Relaxed crystal structures

La3Co2B2N3 (I4/mmm), relaxed in r2SCAN:
{"group": "I4/mmm", "cell": {"a": 3.725, "c": 20.061}, "sites": [["La", "2a", 0, 0, 0], ["La", "4e", 0, 0, 0.3674], ["Co", "4d", 0, 0.5, 0.25], ["B", "4e", 0, 0, 0.2011], ["N", "2b", 0, 0, 0.5], ["N", "4e", 0, 0, 0.1271]]}

ThCoBN (P4/nmm), no spin, relaxed in r2SCAN:
{"group": "P4/nmm", "origin": 2, "cell": {"a": 3.657, "c": 7.398}, "sites": [["Th", "2c", 0.25, 0.25, 0.3125], ["Co", "2a", 0.75, 0.25, 0], ["B", "2c", 0.25, 0.25, 0.8594], ["N", "2c", 0.25, 0.25, 0.6507]]}
